Relaxed structures: P63/mmc Ti2AlN(0001) on P63/mmc ScAl3C3(0001)

8 cells of Ti2AlN(0001) on 6 of ScAl3C3(0001), with [11-20] along [01-10]; the film is strained by −2.7% and −2.7% in the plane and +1.7% along its normal. The learned potential PET-MAD placed the film on the substrate, for up to three pairs of terminations. DFT then relaxed up to 6 Å on each side of the interface, with the rest of the substrate held and the rest of the film rigid, and the same atoms of each slab alone.

The interface (70 Al, 54 C, 16 N, 18 Sc and 32 Ti atoms), relaxed in r2SCAN+rVV10:
190
Lattice="-5.0137 -2.8947 0 5.0137 -8.684 0 0 0 51.84" pbc="T T F"
Sc 0.122 -11.506 6.686
Sc -1.55 -8.611 6.686
Sc -3.221 -5.717 6.686
C 3.436 -7.667 7.731
C 1.765 -4.772 7.731
C 0.093 -1.877 7.731
C 1.58 -10.664 7.936
C -0.091 -7.769 7.936
C -1.762 -4.874 7.936
Al 1.574 -6.812 8.335
Al -0.097 -3.917 8.335
Al -1.768 -1.022 8.335
Al 0.094 -9.594 8.581
Al -1.577 -6.699 8.581
Al -3.249 -3.804 8.581
Al 3.334 -7.726 10.45
C 1.672 -6.756 10.45
Al 1.662 -4.832 10.45
C 0 -3.861 10.45
Al -0.009 -1.937 10.45
C -1.671 -0.967 10.45
C -0.008 -9.655 10.544
Al 0.002 -7.719 10.496
C -1.68 -6.76 10.544
Al -1.669 -4.825 10.496
C -3.351 -3.866 10.544
Al -3.341 -1.93 10.496
Al 0 -9.649 12.512
Al -1.671 -6.754 12.512
Al 1.671 -6.754 12.512
Al -3.343 -3.86 12.512
Al 0 -3.86 12.512
Al -1.671 -0.965 12.512
C 0 -7.719 13.221
C 3.342 -7.719 13.221
C -1.671 -4.824 13.221
C 1.671 -4.824 13.221
C -3.343 -1.93 13.221
C 0 -1.93 13.221
Sc 1.671 -8.684 14.677
Sc 0 -5.789 14.677
Sc 3.342 -5.789 14.677
Sc -1.671 -2.895 14.677
Sc 1.671 -2.895 14.677
Sc 0 0 14.677
C 0 -9.649 16.133
C -1.671 -6.754 16.133
C 1.671 -6.754 16.133
C -3.343 -3.86 16.133
C 0 -3.86 16.133
C -1.671 -0.965 16.133
Al 0 -7.719 16.842
Al 3.342 -7.719 16.842
Al -1.671 -4.824 16.842
Al 1.671 -4.824 16.842
Al -3.343 -1.93 16.842
Al 0 -1.93 16.842
Al 0 -9.649 18.85
C 0 -7.719 18.85
C 3.342 -7.719 18.85
Al -1.671 -6.754 18.85
Al 1.671 -6.754 18.85
C -1.671 -4.824 18.85
C 1.671 -4.824 18.85
Al -3.343 -3.86 18.85
Al 0 -3.86 18.85
C -3.343 -1.93 18.85
C 0 -1.93 18.85
Al -1.671 -0.965 18.85
Al 0 -7.719 20.858
Al 3.342 -7.719 20.858
Al -1.671 -4.824 20.858
Al 1.671 -4.824 20.858
Al -3.343 -1.93 20.858
Al 0 -1.93 20.858
C 0 -9.649 21.567
C -1.671 -6.754 21.567
C 1.671 -6.754 21.567
C -3.343 -3.86 21.567
C 0 -3.86 21.567
C -1.671 -0.965 21.567
Sc 1.671 -8.684 23.023
Sc 0 -5.789 23.023
Sc 3.342 -5.789 23.023
Sc -1.671 -2.895 23.023
Sc 1.671 -2.895 23.023
Sc 0 0 23.023
C 0 -7.719 24.479
C 3.342 -7.719 24.479
C -1.671 -4.824 24.479
C 1.671 -4.824 24.479
C -3.343 -1.93 24.479
C 0 -1.93 24.479
Al 0 -9.649 25.188
Al -1.671 -6.754 25.188
Al 1.671 -6.754 25.188
Al -3.343 -3.86 25.188
Al 0 -3.86 25.188
Al -1.671 -0.965 25.188
Al 3.349 -7.716 27.101
C -0.006 -9.653 27.221
C 3.338 -9.639 27.161
C -1.672 -6.755 27.218
C 1.677 -6.758 27.171
Al 1.677 -4.823 27.183
C -3.339 -3.858 27.214
C 0.001 -3.866 27.157
Al -1.677 -4.827 27.335
Al 0.003 -1.927 27.293
Al -0.003 -7.722 27.401
Al -3.345 -1.933 27.404
Al 3.442 -9.557 29.156
Al 1.805 -6.698 29.169
Al 0.101 -3.819 29.152
Al -0.122 -9.727 29.311
Al -1.785 -6.802 29.317
Al -3.426 -3.921 29.331
C -0.078 -1.974 29.712
C 1.727 -10.578 29.815
C 0.054 -7.691 29.82
C 1.597 -4.872 29.811
C 3.267 -7.763 29.903
C -1.612 -4.794 29.875
Sc 1.678 -8.686 31.036
Sc 0.048 -5.775 31.037
Sc -1.585 -2.831 31.041
Ti -1.62 -8.598 33.612
Ti 3.381 -8.612 33.724
Ti -1.615 -5.663 33.747
Ti -4.132 -4.267 33.672
Ti 0.859 -4.251 33.742
Ti 0.919 -10.042 33.763
Ti 0.87 -7.138 33.8
Ti -1.626 -2.789 33.886
N 0.056 -11.5 34.892
N 0.036 -8.603 34.899
N -2.45 -7.155 34.87
N 2.569 -7.14 34.886
N -2.473 -4.261 34.941
N 0.069 -2.798 34.941
N 2.548 -10.019 34.971
N 0.039 -5.683 34.951
Ti -0.789 -10.039 36.079
Ti 1.719 -8.582 36.116
Ti -0.8 -7.16 36.089
Ti -3.287 -5.708 36.1
Ti 1.74 -5.694 36.085
Ti -0.782 -4.255 36.136
Ti -3.31 -2.812 36.121
Ti -0.769 -1.342 36.117
Al 0.883 -10.036 38.374
Al -1.624 -8.588 38.374
Al 3.39 -8.588 38.374
Al 0.883 -7.141 38.374
Al -1.624 -5.694 38.374
Al -4.131 -4.246 38.374
Al 0.883 -4.246 38.374
Al -1.624 -2.799 38.374
Ti -0.787 -10.038 40.605
Ti 1.72 -8.591 40.605
Ti -0.787 -7.144 40.605
Ti -3.294 -5.696 40.605
Ti 1.72 -5.696 40.605
Ti -0.787 -4.249 40.605
Ti -3.294 -2.801 40.605
Ti -0.787 -1.354 40.605
N 0.049 -11.486 41.796
N 2.555 -10.039 41.796
N 0.049 -8.591 41.796
N -2.458 -7.144 41.796
N 2.556 -7.144 41.796
N 0.049 -5.697 41.796
N -2.458 -4.249 41.796
N 0.049 -2.802 41.796
Ti 0.886 -10.04 42.988
Ti -1.621 -8.593 42.988
Ti 3.393 -8.593 42.988
Ti 0.886 -7.146 42.988
Ti -1.621 -5.698 42.988
Ti -4.127 -4.251 42.988
Ti 0.886 -4.251 42.988
Ti -1.621 -2.804 42.988
Al -0.78 -10.043 45.235
Al 1.727 -8.596 45.235
Al -0.78 -7.148 45.235
Al -3.287 -5.701 45.235
Al 1.727 -5.701 45.235
Al -0.78 -4.254 45.235
Al -3.287 -2.807 45.235
Al -0.78 -1.359 45.235

The strained slab of P63/mmc Ti2AlN(0001) alone (16 Al, 16 N and 32 Ti atoms), relaxed in r2SCAN+rVV10:
64
Lattice="-5.0137 -2.8947 0 5.0137 -8.684 0 0 0 25.6" pbc="T T F"
Ti 0.895 -10.037 7.06
Ti -1.612 -8.589 7.06
Ti 3.402 -8.589 7.06
Ti 0.895 -7.142 7.06
Ti -1.612 -5.695 7.06
Ti -4.119 -4.247 7.06
Ti 0.895 -4.247 7.06
Ti -1.612 -2.8 7.06
N 0.06 -11.486 8.227
N 2.567 -10.039 8.227
N 0.061 -8.591 8.227
N -2.446 -7.144 8.227
N 2.567 -7.144 8.227
N 0.06 -5.697 8.227
N -2.446 -4.249 8.227
N 0.06 -2.802 8.227
Ti -0.774 -10.04 9.416
Ti 1.732 -8.593 9.416
Ti -0.774 -7.145 9.416
Ti -3.281 -5.698 9.416
Ti 1.732 -5.698 9.416
Ti -0.774 -4.251 9.416
Ti -3.281 -2.803 9.416
Ti -0.774 -1.356 9.416
Al 0.894 -10.034 11.681
Al -1.613 -8.587 11.681
Al 3.401 -8.587 11.681
Al 0.894 -7.139 11.681
Al -1.613 -5.692 11.681
Al -4.12 -4.245 11.681
Al 0.894 -4.245 11.681
Al -1.613 -2.797 11.681
Ti -0.777 -10.037 13.911
Ti 1.73 -8.589 13.911
Ti -0.777 -7.142 13.911
Ti -3.283 -5.695 13.911
Ti 1.73 -5.695 13.911
Ti -0.777 -4.247 13.911
Ti -3.283 -2.8 13.911
Ti -0.777 -1.353 13.911
N 0.059 -11.485 15.102
N 2.566 -10.037 15.102
N 0.059 -8.59 15.102
N -2.447 -7.143 15.102
N 2.566 -7.143 15.102
N 0.059 -5.695 15.102
N -2.448 -4.248 15.102
N 0.059 -2.801 15.102
Ti 0.897 -10.039 16.294
Ti -1.61 -8.591 16.294
Ti 3.404 -8.591 16.294
Ti 0.897 -7.144 16.294
Ti -1.61 -5.697 16.294
Ti -4.117 -4.249 16.294
Ti 0.897 -4.249 16.294
Ti -1.61 -2.802 16.294
Al -0.769 -10.042 18.541
Al 1.737 -8.595 18.541
Al -0.769 -7.147 18.541
Al -3.276 -5.7 18.541
Al 1.737 -5.7 18.541
Al -0.769 -4.253 18.541
Al -3.276 -2.805 18.541
Al -0.769 -1.358 18.541

The interface (70 Al, 54 C, 16 N, 18 Sc and 32 Ti atoms), relaxed in r2SCAN+rVV10:
190
Lattice="-5.0137 -2.8947 0 5.0137 -8.684 0 0 0 51.84" pbc="T T F"
Sc 0.122 -11.506 6.689
Sc -1.55 -8.611 6.689
Sc -3.221 -5.717 6.689
C 3.436 -7.667 7.733
C 1.765 -4.772 7.733
C 0.093 -1.877 7.733
C 1.58 -10.664 7.939
C -0.091 -7.769 7.939
C -1.762 -4.874 7.939
Al 1.574 -6.812 8.338
Al -0.097 -3.917 8.338
Al -1.768 -1.022 8.338
Al 0.094 -9.594 8.584
Al -1.577 -6.699 8.584
Al -3.249 -3.804 8.584
C -0.008 -9.655 10.547
Al 0.002 -7.719 10.498
Al 3.334 -7.726 10.452
C -1.68 -6.76 10.547
C 1.672 -6.756 10.452
Al -1.669 -4.825 10.498
Al 1.662 -4.832 10.452
C -3.351 -3.866 10.547
C 0 -3.861 10.452
Al -3.341 -1.93 10.498
Al -0.009 -1.937 10.452
C -1.671 -0.967 10.452
Al 0 -9.649 12.515
Al -1.671 -6.754 12.515
Al 1.671 -6.754 12.515
Al -3.343 -3.86 12.515
Al 0 -3.86 12.515
Al -1.671 -0.965 12.515
C 0 -7.719 13.224
C 3.342 -7.719 13.224
C -1.671 -4.824 13.224
C 1.671 -4.824 13.224
C -3.343 -1.93 13.224
C 0 -1.93 13.224
Sc 1.671 -8.684 14.68
Sc 0 -5.789 14.68
Sc 3.342 -5.789 14.68
Sc -1.671 -2.895 14.68
Sc 1.671 -2.895 14.68
Sc 0 0 14.68
C 0 -9.649 16.136
C -1.671 -6.754 16.136
C 1.671 -6.754 16.136
C -3.343 -3.86 16.136
C 0 -3.86 16.136
C -1.671 -0.965 16.136
Al 0 -7.719 16.845
Al 3.342 -7.719 16.845
Al -1.671 -4.824 16.845
Al 1.671 -4.824 16.845
Al -3.343 -1.93 16.845
Al 0 -1.93 16.845
Al 0 -9.649 18.852
C 0 -7.719 18.852
C 3.342 -7.719 18.852
Al -1.671 -6.754 18.852
Al 1.671 -6.754 18.852
C -1.671 -4.824 18.852
C 1.671 -4.824 18.852
Al -3.343 -3.86 18.852
Al 0 -3.86 18.852
C -3.343 -1.93 18.852
C 0 -1.93 18.852
Al -1.671 -0.965 18.852
Al 0 -7.719 20.86
Al 3.342 -7.719 20.86
Al -1.671 -4.824 20.86
Al 1.671 -4.824 20.86
Al -3.343 -1.93 20.86
Al 0 -1.93 20.86
C 0 -9.649 21.569
C -1.671 -6.754 21.569
C 1.671 -6.754 21.569
C -3.343 -3.86 21.569
C 0 -3.86 21.569
C -1.671 -0.965 21.569
Sc 1.671 -8.684 23.025
Sc 0 -5.789 23.025
Sc 3.342 -5.789 23.025
Sc -1.671 -2.895 23.025
Sc 1.671 -2.895 23.025
Sc 0 0 23.025
C 0 -7.719 24.481
C 3.342 -7.719 24.481
C -1.671 -4.824 24.481
C 1.671 -4.824 24.481
C -3.343 -1.93 24.481
C 0 -1.93 24.481
Al 0 -9.649 25.19
Al -1.671 -6.754 25.19
Al 1.671 -6.754 25.19
Al -3.343 -3.86 25.19
Al 0 -3.86 25.19
Al -1.671 -0.965 25.19
Al 1.676 -4.827 27.123
C 0.004 -9.652 27.224
C -1.677 -6.762 27.231
C 1.668 -6.751 27.164
C -3.337 -3.859 27.219
C 0.006 -3.869 27.162
Al -3.347 -1.935 27.237
C -1.674 -0.97 27.155
Al 3.343 -7.716 27.262
Al 0.008 -1.934 27.269
Al 0 -7.722 27.396
Al -1.67 -4.83 27.388
Al -1.581 -0.92 29.138
Al 1.765 -6.673 29.164
Al 0.132 -3.825 29.155
Al -0.086 -9.72 29.328
Al -1.798 -6.838 29.324
Al -3.434 -3.9 29.32
C 3.262 -7.771 29.744
C -0.07 -1.979 29.725
C -1.607 -4.795 29.843
C 0.06 -7.691 29.851
C 1.585 -4.882 29.904
C -3.28 -1.904 29.949
Sc 1.764 -8.655 31.029
Sc 0 -5.774 31.044
Sc -1.565 -2.846 31.033
Al -3.595 -5.286 33.614
Al -3.533 -2.299 33.579
Al -1.11 -0.92 33.603
Al -1.051 -9.637 33.692
Al 1.492 -5.266 33.716
Al -0.995 -3.932 33.693
Al 1.356 -8.06 33.825
Al -1.074 -6.762 33.779
Ti -0.222 -11.067 35.921
Ti -2.734 -3.823 35.914
Ti -0.231 -2.378 35.931
Ti 2.278 -9.611 35.963
Ti -0.244 -8.167 36.006
Ti -2.749 -6.705 35.958
Ti 2.285 -6.71 35.992
Ti -0.22 -5.283 35.985
N -4.407 -3.821 37.131
N -1.901 -2.378 37.138
N 0.604 -9.618 37.156
N -1.911 -8.151 37.178
N 3.121 -8.166 37.153
N 0.607 -6.721 37.182
N -1.906 -5.262 37.153
N 0.6 -3.815 37.158
Ti -3.577 -5.261 38.338
Ti -1.072 -3.814 38.343
Ti -3.573 -2.378 38.333
Ti -1.063 -0.928 38.334
Ti -1.065 -9.615 38.355
Ti 1.444 -8.167 38.36
Ti -1.072 -6.709 38.362
Ti 1.436 -5.261 38.363
Al -0.232 -11.057 40.599
Al 2.275 -9.61 40.599
Al -0.232 -8.162 40.599
Al -2.738 -6.715 40.599
Al 2.275 -6.715 40.599
Al -0.231 -5.268 40.599
Al -2.738 -3.82 40.599
Al -0.232 -2.373 40.599
Ti -1.068 -9.61 42.837
Ti 1.439 -8.162 42.837
Ti -1.068 -6.715 42.837
Ti -3.575 -5.268 42.837
Ti 1.439 -5.268 42.837
Ti -1.068 -3.82 42.837
Ti -3.575 -2.373 42.837
Ti -1.068 -0.926 42.837
N 0.601 -9.61 44.028
N -1.905 -8.162 44.028
N 3.108 -8.162 44.028
N 0.602 -6.715 44.028
N -1.905 -5.268 44.028
N -4.412 -3.82 44.028
N 0.602 -3.82 44.028
N -1.905 -2.373 44.028
Ti -0.235 -11.06 45.221
Ti 2.272 -9.612 45.221
Ti -0.235 -8.165 45.221
Ti -2.742 -6.718 45.221
Ti 2.272 -6.718 45.221
Ti -0.235 -5.27 45.221
Ti -2.742 -3.823 45.221
Ti -0.235 -2.376 45.221

The strained slab of P63/mmc Ti2AlN(0001) alone (16 Al, 16 N and 32 Ti atoms), relaxed in r2SCAN+rVV10:
64
Lattice="-5.0137 -2.8947 0 5.0137 -8.684 0 0 0 25.6" pbc="T T F"
Al -1.058 -9.624 7.028
Al 1.449 -8.176 7.028
Al -1.058 -6.729 7.029
Al -3.565 -5.282 7.028
Al 1.449 -5.282 7.028
Al -1.058 -3.834 7.029
Al -3.565 -2.387 7.028
Al -1.058 -0.94 7.028
Ti -0.219 -11.078 9.279
Ti 2.288 -9.631 9.28
Ti -0.219 -8.183 9.28
Ti -2.726 -6.736 9.28
Ti 2.288 -6.736 9.28
Ti -0.219 -5.289 9.28
Ti -2.726 -3.841 9.279
Ti -0.219 -2.394 9.28
N 0.615 -9.628 10.486
N -1.892 -8.181 10.486
N 3.122 -8.181 10.486
N 0.615 -6.733 10.486
N -1.892 -5.286 10.486
N -4.399 -3.838 10.486
N 0.615 -3.838 10.486
N -1.892 -2.391 10.486
Ti -1.058 -9.626 11.674
Ti 1.449 -8.178 11.674
Ti -1.058 -6.731 11.674
Ti -3.564 -5.284 11.674
Ti 1.449 -5.284 11.674
Ti -1.058 -3.837 11.674
Ti -3.564 -2.389 11.674
Ti -1.058 -0.942 11.674
Al -0.221 -11.074 13.921
Al 2.286 -9.627 13.921
Al -0.221 -8.179 13.921
Al -2.728 -6.732 13.921
Al 2.285 -6.732 13.921
Al -0.221 -5.285 13.921
Al -2.728 -3.837 13.921
Al -0.221 -2.39 13.921
Ti -1.058 -9.627 16.158
Ti 1.449 -8.179 16.158
Ti -1.058 -6.732 16.158
Ti -3.565 -5.285 16.158
Ti 1.449 -5.285 16.158
Ti -1.058 -3.837 16.158
Ti -3.565 -2.39 16.158
Ti -1.058 -0.943 16.158
N 0.612 -9.627 17.35
N -1.895 -8.179 17.35
N 3.119 -8.179 17.35
N 0.612 -6.732 17.35
N -1.895 -5.285 17.35
N -4.402 -3.837 17.35
N 0.612 -3.837 17.35
N -1.895 -2.39 17.35
Ti -0.225 -11.076 18.543
Ti 2.282 -9.629 18.543
Ti -0.225 -8.182 18.543
Ti -2.732 -6.734 18.543
Ti 2.282 -6.734 18.543
Ti -0.225 -5.287 18.543
Ti -2.732 -3.84 18.543
Ti -0.225 -2.393 18.543
